Relaxed structures: amorphous Si0.6Nd0.4O1.1N0.47 on 4H-SiC

The learned potential PET-MAD made the insulator by melting and quenching. DFT then relaxed each cell, the stacks only partly.

A periodic stack with two interfaces, and hydrogen caps where the channel is cut (C120H24N22Nd16O51Si144), relaxed in r2SCAN:
377
Lattice="9.2284 5.328 0 -9.2284 5.328 0 0 0 46.8646" pbc="T T T"
Si 9.192 5.334 0.028
Si 1.555 7.942 0.025
Si -1.574 2.635 0.097
Si -0.003 5.276 0.111
Si -1.533 7.96 0.124
Si -6.146 5.311 0.276
C 3.064 1.785 0.498
C 4.612 4.429 0.54
C -4.611 4.409 0.589
C -1.569 4.424 0.639
C 1.534 4.382 0.607
C 3.068 7.072 0.646
C 6.107 7.076 0.571
C -1.553 9.745 0.592
C 1.527 9.752 0.592
C -0.02 1.757 0.681
C -3.075 7.08 0.659
C 0.003 7.085 0.69
Si -0.003 1.779 2.528
Si 3.072 1.788 2.504
Si -4.606 4.427 2.522
Si -1.546 4.439 2.522
Si 1.541 4.423 2.492
Si 4.62 4.445 2.455
Si 7.677 4.443 2.496
Si -3.074 7.101 2.527
Si 3.08 7.091 2.502
Si 6.134 7.087 2.472
Si 1.536 9.761 2.541
Si 0.006 7.099 2.55
C -1.538 0.888 3.142
C 1.538 0.888 3.142
C -6.152 3.552 3.142
C -3.076 3.552 3.142
C 0 3.552 3.142
C 3.076 3.552 3.142
C 6.152 3.552 3.142
C -4.614 6.216 3.142
C -1.538 6.216 3.142
C 1.538 6.216 3.142
C 4.614 6.216 3.142
C 0 8.88 3.142
Si -1.538 0.888 5.036
Si 1.538 0.888 5.036
Si -6.152 3.552 5.036
Si -3.076 3.552 5.036
Si 0 3.552 5.036
Si 3.076 3.552 5.036
Si 6.152 3.552 5.036
Si -4.614 6.216 5.036
Si -1.538 6.216 5.036
Si 1.538 6.216 5.036
Si 4.614 6.216 5.036
Si 0 8.88 5.036
C -3.076 1.776 5.666
C 0 1.776 5.666
C 3.076 1.776 5.666
C -7.69 4.44 5.666
C -4.614 4.44 5.666
C -1.538 4.44 5.666
C 1.538 4.44 5.666
C 4.614 4.44 5.666
C 7.69 4.44 5.666
C -3.076 7.104 5.666
C 0 7.104 5.666
C 3.076 7.104 5.666
Si -3.076 1.776 7.554
Si 0 1.776 7.554
Si 3.076 1.776 7.554
Si -7.69 4.44 7.554
Si -4.614 4.44 7.554
Si -1.538 4.44 7.554
Si 1.538 4.44 7.554
Si 4.614 4.44 7.554
Si 7.69 4.44 7.554
Si -3.076 7.104 7.554
Si 0 7.104 7.554
Si 3.076 7.104 7.554
C 0 0 8.178
C -4.614 2.664 8.178
C -1.538 2.664 8.178
C 1.538 2.664 8.178
C 4.614 2.664 8.178
C -6.152 5.328 8.178
C -3.076 5.328 8.178
C 0 5.328 8.178
C 3.076 5.328 8.178
C 6.152 5.328 8.178
C -1.538 7.992 8.178
C 1.538 7.992 8.178
Si 0 0 10.071
Si -4.614 2.664 10.071
Si -1.538 2.664 10.071
Si 1.538 2.664 10.071
Si 4.614 2.664 10.071
Si -6.152 5.328 10.071
Si -3.076 5.328 10.071
Si 0 5.328 10.071
Si 3.076 5.328 10.071
Si 6.152 5.328 10.071
Si -1.538 7.992 10.071
Si 1.538 7.992 10.071
C -3.076 1.776 10.702
C 0 1.776 10.702
C 3.076 1.776 10.702
C -7.69 4.44 10.702
C -4.614 4.44 10.702
C -1.538 4.44 10.702
C 1.538 4.44 10.702
C 4.614 4.44 10.702
C 7.69 4.44 10.702
C -3.076 7.104 10.702
C 0 7.104 10.702
C 3.076 7.104 10.702
H -3.076 1.776 11.772
H 0 1.776 11.772
H 3.076 1.776 11.772
H -7.69 4.44 11.772
H -4.614 4.44 11.772
H -1.538 4.44 11.772
H 1.538 4.44 11.772
H 4.614 4.44 11.772
H 7.69 4.44 11.772
H -3.076 7.104 11.772
H 0 7.104 11.772
H 3.076 7.104 11.772
H -3.076 1.776 15.632
H 0 1.776 15.632
H 3.076 1.776 15.632
H -7.69 4.44 15.632
H -4.614 4.44 15.632
H -1.538 4.44 15.632
H 1.538 4.44 15.632
H 4.614 4.44 15.632
H 7.69 4.44 15.632
H -3.076 7.104 15.632
H 0 7.104 15.632
H 3.076 7.104 15.632
C -3.076 1.776 16.702
C 0 1.776 16.702
C 3.076 1.776 16.702
C -7.69 4.44 16.702
C -4.614 4.44 16.702
C -1.538 4.44 16.702
C 1.538 4.44 16.702
C 4.614 4.44 16.702
C 7.69 4.44 16.702
C -3.076 7.104 16.702
C 0 7.104 16.702
C 3.076 7.104 16.702
Si 0 0 17.333
Si -4.614 2.664 17.333
Si -1.538 2.664 17.333
Si 1.538 2.664 17.333
Si 4.614 2.664 17.333
Si -6.152 5.328 17.333
Si -3.076 5.328 17.333
Si 0 5.328 17.333
Si 3.076 5.328 17.333
Si 6.152 5.328 17.333
Si -1.538 7.992 17.333
Si 1.538 7.992 17.333
C 0 0 19.227
C -4.614 2.664 19.227
C -1.538 2.664 19.227
C 1.538 2.664 19.227
C 4.614 2.664 19.227
C -6.152 5.328 19.227
C -3.076 5.328 19.227
C 0 5.328 19.227
C 3.076 5.328 19.227
C 6.152 5.328 19.227
C -1.538 7.992 19.227
C 1.538 7.992 19.227
Si -3.076 1.776 19.85
Si 0 1.776 19.85
Si 3.076 1.776 19.85
Si -7.69 4.44 19.85
Si -4.614 4.44 19.85
Si -1.538 4.44 19.85
Si 1.538 4.44 19.85
Si 4.614 4.44 19.85
Si 7.69 4.44 19.85
Si -3.076 7.104 19.85
Si 0 7.104 19.85
Si 3.076 7.104 19.85
C -3.076 1.776 21.738
C 0 1.776 21.738
C 3.076 1.776 21.738
C -7.69 4.44 21.738
C -4.614 4.44 21.738
C -1.538 4.44 21.738
C 1.538 4.44 21.738
C 4.614 4.44 21.738
C 7.69 4.44 21.738
C -3.076 7.104 21.738
C 0 7.104 21.738
C 3.076 7.104 21.738
Si -1.538 0.888 22.369
Si 1.538 0.888 22.369
Si -6.152 3.552 22.369
Si -3.076 3.552 22.369
Si 0 3.552 22.369
Si 3.076 3.552 22.369
Si 6.152 3.552 22.369
Si -4.614 6.216 22.369
Si -1.538 6.216 22.369
Si 1.538 6.216 22.369
Si 4.614 6.216 22.369
Si 0 8.88 22.369
C -1.538 0.888 24.262
C 1.538 0.888 24.262
C -6.152 3.552 24.262
C -3.076 3.552 24.262
C 0 3.552 24.262
C 3.076 3.552 24.262
C 6.152 3.552 24.262
C -4.614 6.216 24.262
C -1.538 6.216 24.262
C 1.538 6.216 24.262
C 4.614 6.216 24.262
C 0 8.88 24.262
Si 7.707 4.45 24.819
Si 0.001 1.779 24.854
Si -7.686 4.442 24.895
Si -4.611 4.435 24.904
Si 1.536 4.444 24.892
Si 4.612 4.441 24.925
Si -1.534 4.453 24.909
Si -6.148 7.105 24.894
Si -3.079 7.111 24.914
Si -0.029 7.119 24.928
Si 3.081 7.108 24.888
Si 6.156 7.08 24.945
C 7.775 4.508 26.614
C 0.016 1.814 26.713
C 3.077 7.126 26.745
C 3.073 1.782 26.784
C -4.594 4.429 26.774
C -7.675 4.466 26.819
C -1.517 4.483 26.848
C 1.536 4.462 26.794
C -3.101 7.136 26.805
C 4.595 4.443 26.864
C 6.176 7.047 26.909
C -0.074 7.174 26.855
Si 0.005 0.044 27.322
Si -1.521 2.684 27.346
Si 1.548 2.676 27.347
Si -6.117 5.321 27.402
Si -3.085 5.355 27.44
Si 0.034 5.405 27.448
Si 3.068 5.379 27.399
Si 1.528 8.008 27.356
Si 4.597 2.664 27.478
Si 6.262 5.113 27.496
Si 4.616 7.976 27.495
Si -1.716 8.238 27.498
N 6.691 3.923 28.794
O -0.06 0.291 28.989
O -1.201 2.741 29.001
O 2.858 5.48 29.034
O 1.525 7.863 28.974
O 1.396 2.53 29.051
O -5.964 5.404 29.054
O -4.809 7.709 29.145
O 4.557 7.945 29.083
N -3.182 5.431 29.151
O 0.282 5.525 29.162
Si 0.011 1.795 29.566
Si -4.61 6.122 29.703
Si 1.697 6.436 29.754
Nd -1.524 4.817 30.634
O 0.045 1.924 31.193
O -1.355 7.114 31.209
O -2.428 2.534 31.299
Nd 6.329 3.833 31.275
O -4.765 6.225 31.288
N 2.058 6.758 31.29
Nd 4.458 7.959 31.34
Nd 2.666 2.508 31.428
O 4.826 5.846 32.018
Si -1.386 1.674 32.175
O 7.772 5.407 32.436
N 4.299 3.431 32.662
Si -1.048 6.932 32.805
Si 1.974 6.975 32.95
N -1.104 5.229 33.13
Si 4.008 5.016 33.203
O -6.824 6.572 33.162
O -2.328 7.806 33.415
N 3.079 8.247 33.409
O -1.23 2.517 33.548
N 0.4 7.505 33.534
N -3.637 4.131 33.666
N 2.416 5.478 33.717
Nd -7.734 4.708 33.918
Si -1.983 3.984 33.95
Nd -4.567 6.729 34.028
O 4.976 5.359 34.543
Si -4.976 3.532 34.553
O -5.769 4.871 35.142
Nd 0.422 5.536 35.082
Nd -1.977 9.272 35.149
O -1.452 4.051 35.517
O 0.272 10.444 35.84
Si 4.761 6.204 35.93
N 4.657 7.883 35.926
O -3.842 8.163 35.889
O -0.973 7.272 36.163
O 6.183 5.733 36.666
O 3.617 5.688 37.003
Nd -2.253 2.723 37.275
Si -8.55 5.654 37.34
O 1.89 1.51 37.484
Si -1.061 6.899 37.725
Nd 5.103 3.864 37.823
N -0.679 1.09 38.028
Nd 2.988 7.848 38.001
O -1.271 5.224 38.073
O 1.112 3.965 38.168
O 1.307 9.68 38.175
N 0.579 6.821 38.411
O -2.258 7.726 38.474
Si 1.877 2.572 38.747
Si 0.256 5.188 38.826
O -4.071 2.965 38.925
N 3.426 2.998 39.319
Si -0.583 1.378 39.69
O 0.968 1.933 39.965
N -1.627 2.684 40.112
Nd 0.391 8.817 40.187
Si -3.338 3.007 40.396
O 0.061 4.836 40.398
O 8.303 5.382 40.546
O 3.3 5.602 40.517
Nd -3.424 6.879 40.515
O 2.644 8.078 40.469
Si 3.746 4 40.703
O 5.397 3.96 40.73
O -1.19 7.173 40.836
Si -1.225 4.089 41.094
N -2.921 4.563 41.11
Si 3.514 7.018 41.374
N 5.167 7.374 41.623
O 3.096 3.463 42.058
Si -1.198 7.53 42.406
O -0.614 9.019 42.518
O -0.781 3.995 42.641
Nd 6.804 5.114 42.592
O 2.809 6.843 42.87
N -2.803 7.37 42.903
O -0.979 1.443 43.173
O -0.074 6.619 43.188
Nd 1.519 4.289 43.392
Nd -2.978 3.452 43.576
Si -3.111 6.987 44.485
Si 3.029 7.017 44.514
Si -0.258 1.66 44.58
Si 0.053 6.965 44.754
N 1.147 2.557 45.007
O 6.271 5.272 45.035
N 4.34 7.975 45.038
N -3.121 5.423 45.081
N 2.922 5.42 45.078
N 1.471 7.78 45.159
O -4.26 7.901 45.203
O -0.066 0.173 45.276
O -1.504 2.571 45.318
O -0.027 5.439 45.337
O -1.434 7.68 45.27
Si 6.148 5.309 46.631
Si 1.441 2.637 46.701
Si 4.553 7.945 46.738
Si -3.085 5.322 46.791
Si 3.044 5.296 46.755
Si -4.56 7.995 46.825

A periodic stack with two interfaces, and hydrogen caps where the channel is cut (C120H24N22Nd16O51Si144), relaxed in r2SCAN:
377
Lattice="9.2284 5.328 0 -9.2284 5.328 0 0 0 45.2089" pbc="T T T"
Si -3.043 5.297 -0.003
Si 3.137 5.332 0.003
Si -6.118 5.402 0.007
Si 1.535 2.667 0.084
Si 4.592 2.711 0.087
Si 6.152 5.378 0.058
C -1.466 4.442 0.546
C -7.683 4.456 0.498
C -0.047 7.133 0.531
C -3.108 1.837 0.621
C -0.009 1.776 0.633
C 7.679 4.436 0.622
C -4.613 4.468 0.625
C 1.575 4.453 0.626
C -3.092 7.089 0.586
C 3.069 7.111 0.644
C 3.068 1.797 0.709
C 4.645 4.476 0.694
Si -3.085 1.79 2.511
Si -0.005 1.774 2.516
Si -7.691 4.442 2.478
Si -4.615 4.445 2.515
Si -1.515 4.438 2.483
Si 1.544 4.444 2.515
Si 4.619 4.45 2.547
Si -3.074 7.1 2.496
Si -0.017 7.108 2.469
Si 3.077 7.101 2.518
Si -1.54 9.759 2.503
Si 3.076 1.776 2.554
C -1.538 0.888 3.142
C 1.538 0.888 3.142
C -6.152 3.552 3.142
C -3.076 3.552 3.142
C 0 3.552 3.142
C 3.076 3.552 3.142
C 6.152 3.552 3.142
C -4.614 6.216 3.142
C -1.538 6.216 3.142
C 1.538 6.216 3.142
C 4.614 6.216 3.142
C 0 8.88 3.142
Si -1.538 0.888 5.036
Si 1.538 0.888 5.036
Si -6.152 3.552 5.036
Si -3.076 3.552 5.036
Si 0 3.552 5.036
Si 3.076 3.552 5.036
Si 6.152 3.552 5.036
Si -4.614 6.216 5.036
Si -1.538 6.216 5.036
Si 1.538 6.216 5.036
Si 4.614 6.216 5.036
Si 0 8.88 5.036
C -3.076 1.776 5.666
C 0 1.776 5.666
C 3.076 1.776 5.666
C -7.69 4.44 5.666
C -4.614 4.44 5.666
C -1.538 4.44 5.666
C 1.538 4.44 5.666
C 4.614 4.44 5.666
C 7.69 4.44 5.666
C -3.076 7.104 5.666
C 0 7.104 5.666
C 3.076 7.104 5.666
Si -3.076 1.776 7.554
Si 0 1.776 7.554
Si 3.076 1.776 7.554
Si -7.69 4.44 7.554
Si -4.614 4.44 7.554
Si -1.538 4.44 7.554
Si 1.538 4.44 7.554
Si 4.614 4.44 7.554
Si 7.69 4.44 7.554
Si -3.076 7.104 7.554
Si 0 7.104 7.554
Si 3.076 7.104 7.554
C 0 0 8.178
C -4.614 2.664 8.178
C -1.538 2.664 8.178
C 1.538 2.664 8.178
C 4.614 2.664 8.178
C -6.152 5.328 8.178
C -3.076 5.328 8.178
C 0 5.328 8.178
C 3.076 5.328 8.178
C 6.152 5.328 8.178
C -1.538 7.992 8.178
C 1.538 7.992 8.178
Si 0 0 10.071
Si -4.614 2.664 10.071
Si -1.538 2.664 10.071
Si 1.538 2.664 10.071
Si 4.614 2.664 10.071
Si -6.152 5.328 10.071
Si -3.076 5.328 10.071
Si 0 5.328 10.071
Si 3.076 5.328 10.071
Si 6.152 5.328 10.071
Si -1.538 7.992 10.071
Si 1.538 7.992 10.071
C -3.076 1.776 10.702
C 0 1.776 10.702
C 3.076 1.776 10.702
C -7.69 4.44 10.702
C -4.614 4.44 10.702
C -1.538 4.44 10.702
C 1.538 4.44 10.702
C 4.614 4.44 10.702
C 7.69 4.44 10.702
C -3.076 7.104 10.702
C 0 7.104 10.702
C 3.076 7.104 10.702
H -3.076 1.776 11.772
H 0 1.776 11.772
H 3.076 1.776 11.772
H -7.69 4.44 11.772
H -4.614 4.44 11.772
H -1.538 4.44 11.772
H 1.538 4.44 11.772
H 4.614 4.44 11.772
H 7.69 4.44 11.772
H -3.076 7.104 11.772
H 0 7.104 11.772
H 3.076 7.104 11.772
H -3.076 1.776 15.632
H 0 1.776 15.632
H 3.076 1.776 15.632
H -7.69 4.44 15.632
H -4.614 4.44 15.632
H -1.538 4.44 15.632
H 1.538 4.44 15.632
H 4.614 4.44 15.632
H 7.69 4.44 15.632
H -3.076 7.104 15.632
H 0 7.104 15.632
H 3.076 7.104 15.632
C -3.076 1.776 16.702
C 0 1.776 16.702
C 3.076 1.776 16.702
C -7.69 4.44 16.702
C -4.614 4.44 16.702
C -1.538 4.44 16.702
C 1.538 4.44 16.702
C 4.614 4.44 16.702
C 7.69 4.44 16.702
C -3.076 7.104 16.702
C 0 7.104 16.702
C 3.076 7.104 16.702
Si 0 0 17.333
Si -4.614 2.664 17.333
Si -1.538 2.664 17.333
Si 1.538 2.664 17.333
Si 4.614 2.664 17.333
Si -6.152 5.328 17.333
Si -3.076 5.328 17.333
Si 0 5.328 17.333
Si 3.076 5.328 17.333
Si 6.152 5.328 17.333
Si -1.538 7.992 17.333
Si 1.538 7.992 17.333
C 0 0 19.227
C -4.614 2.664 19.227
C -1.538 2.664 19.227
C 1.538 2.664 19.227
C 4.614 2.664 19.227
C -6.152 5.328 19.227
C -3.076 5.328 19.227
C 0 5.328 19.227
C 3.076 5.328 19.227
C 6.152 5.328 19.227
C -1.538 7.992 19.227
C 1.538 7.992 19.227
Si -3.076 1.776 19.85
Si 0 1.776 19.85
Si 3.076 1.776 19.85
Si -7.69 4.44 19.85
Si -4.614 4.44 19.85
Si -1.538 4.44 19.85
Si 1.538 4.44 19.85
Si 4.614 4.44 19.85
Si 7.69 4.44 19.85
Si -3.076 7.104 19.85
Si 0 7.104 19.85
Si 3.076 7.104 19.85
C -3.076 1.776 21.738
C 0 1.776 21.738
C 3.076 1.776 21.738
C -7.69 4.44 21.738
C -4.614 4.44 21.738
C -1.538 4.44 21.738
C 1.538 4.44 21.738
C 4.614 4.44 21.738
C 7.69 4.44 21.738
C -3.076 7.104 21.738
C 0 7.104 21.738
C 3.076 7.104 21.738
Si -1.538 0.888 22.369
Si 1.538 0.888 22.369
Si -6.152 3.552 22.369
Si -3.076 3.552 22.369
Si 0 3.552 22.369
Si 3.076 3.552 22.369
Si 6.152 3.552 22.369
Si -4.614 6.216 22.369
Si -1.538 6.216 22.369
Si 1.538 6.216 22.369
Si 4.614 6.216 22.369
Si 0 8.88 22.369
C -1.538 0.888 24.262
C 1.538 0.888 24.262
C -6.152 3.552 24.262
C -3.076 3.552 24.262
C 0 3.552 24.262
C 3.076 3.552 24.262
C 6.152 3.552 24.262
C -4.614 6.216 24.262
C -1.538 6.216 24.262
C 1.538 6.216 24.262
C 4.614 6.216 24.262
C 0 8.88 24.262
Si 3.079 7.106 24.841
Si -3.067 1.775 24.917
Si -0.006 1.774 24.903
Si 3.064 1.774 24.906
Si -4.606 4.444 24.897
Si -1.547 4.449 24.91
Si 1.531 4.428 24.876
Si 4.626 4.436 24.874
Si -3.076 7.099 24.939
Si -0.007 7.095 24.919
Si -1.539 9.765 24.894
Si 1.531 9.755 24.886
C 3.083 7.088 26.741
C -1.54 9.75 26.74
C -0.025 1.777 26.775
C 3.034 1.769 26.787
C -4.617 4.435 26.79
C -1.563 4.45 26.794
C 1.527 4.414 26.83
C 4.629 4.426 26.794
C -3.084 7.099 26.844
C 0.001 7.052 26.83
C 6.149 7.099 26.832
C 1.535 9.714 26.766
Si 3.088 5.3 27.085
Si -6.174 5.316 27.335
Si -1.555 2.692 27.445
Si 1.534 7.932 27.406
Si 4.615 7.989 27.373
Si -0.008 10.632 27.356
Si 1.493 2.633 27.505
Si -3.1 5.333 27.5
Si -0.03 5.279 27.464
Si 6.187 5.303 27.49
Si -4.654 7.964 27.466
Si -1.52 7.994 27.494
O -6.299 5.317 28.946
O 4.402 2.695 29.034
O 1.767 7.654 29.046
O 4.449 7.953 29.016
O -1.574 2.917 29.084
O -0.02 5.041 29.113
O -3.18 5.274 29.13
N -0.023 10.607 29.072
N 1.165 2.63 29.216
N 6.339 5.188 29.17
N -1.315 8.145 29.161
Si -1.433 9.753 29.69
Si 0.702 1.169 29.993
Si 3.145 7.663 29.999
Si -0.249 3.478 30.082
Si -6.162 5.184 30.537
Si -3.312 5.458 30.786
O -0.412 1.861 30.921
N 3.53 6.357 30.886
Nd -0.134 6.744 30.852
O 2.922 8.954 30.946
Nd 5.267 3.145 31.023
Nd 6.115 6.829 30.979
O -7.537 5.852 31.154
N -4.887 5.949 31.239
O 7.663 4.546 31.314
N -2.33 6.668 31.4
O -3.092 3.948 31.473
N -0.471 4.311 31.618
O 2.618 4.246 32.309
Si 3.327 5.694 32.422
Si -1.832 3.658 32.632
O 4.945 5.22 32.724
N -1.964 2.019 32.96
Nd -0.384 0.439 33.109
O 0.26 7.613 33.23
Nd -5.816 6.121 33.507
N -4.244 7.901 33.455
N 2.769 6.6 33.747
Nd -2.167 6.866 33.733
Nd 1.024 3.997 33.869
O 1.413 1.799 33.954
Si 5.142 4.145 34.018
O -6.988 4.101 34.079
N -1.966 4.521 34.112
Si 1.678 7.872 34.069
O 6.846 4.352 34.159
O -4.08 5.659 35.278
O -0.168 10.138 35.342
N 4.305 4.409 35.446
Si -3.021 4.351 35.504
Si -1.579 9.427 35.565
O 1.533 7.682 35.75
O -1.724 7.822 35.871
O -3.93 3.039 36.02
Nd 3.677 6.509 36.11
O 0.952 4.581 36.16
Nd -4.484 7.799 36.648
Nd -7.411 4.618 36.71
O -2.11 4.654 36.848
O 6.82 4.781 36.769
Nd -0.114 6.417 36.981
O 2.608 1.546 37.308
Nd 0.84 2.984 37.8
O -0.168 9.138 37.964
Si 7.782 4.9 38.098
O -5.575 4.362 38.285
N -0.943 1.145 38.35
Nd -3.49 3.568 38.478
O 2.02 6.883 38.452
O 4.679 2.969 38.918
O -0.39 5.85 39.112
O -3.065 5.798 39.23
O 1.974 4.279 39.345
O 6.786 4.454 39.27
N 4.319 5.74 39.361
Si 2.64 5.787 39.545
Si 5.214 4.346 39.702
Nd -5.445 6.224 39.718
Si -0.424 1.124 39.987
O -0.112 2.718 40.036
Si -1.661 6.173 40.014
Nd 0.778 8.364 40.112
O -8.391 5.458 40.153
N -1.431 7.675 40.769
N 1.885 6.189 41.139
N -4.126 4.125 41.221
O -1.485 0.898 41.289
O -1.58 5.021 41.288
O 2.764 2.158 41.442
N 5.423 3.954 41.422
Nd 0.932 3.911 41.46
O 2.48 9.03 41.54
O -3.622 6.648 41.815
Si -2.638 8.009 41.874
Si -3.041 5.113 42.014
Si -5.347 3.614 42.172
Si 1.917 6.296 42.79
Si 4.747 4.528 42.88
Si 7.573 6.152 42.874
Si 3.093 1.97 42.979
N 3.275 5.404 43.44
O -1.933 8.079 43.428
O -1.565 2.359 43.539
O 0.541 5.416 43.48
N 6.114 5.423 43.536
O 1.654 2.554 43.641
O -4.921 2.903 43.56
N 4.348 2.954 43.627
O -2.923 5.013 43.618
O 8.892 5.408 43.552
O -5.965 5.731 43.568
O 1.615 7.705 43.57
Si 0.099 5.358 45.115
Si -1.633 8.022 45.058
Si -1.543 2.646 45.178
Si -4.672 2.714 45.193
Si 9.185 5.336 45.171
Si 1.536 7.969 45.184
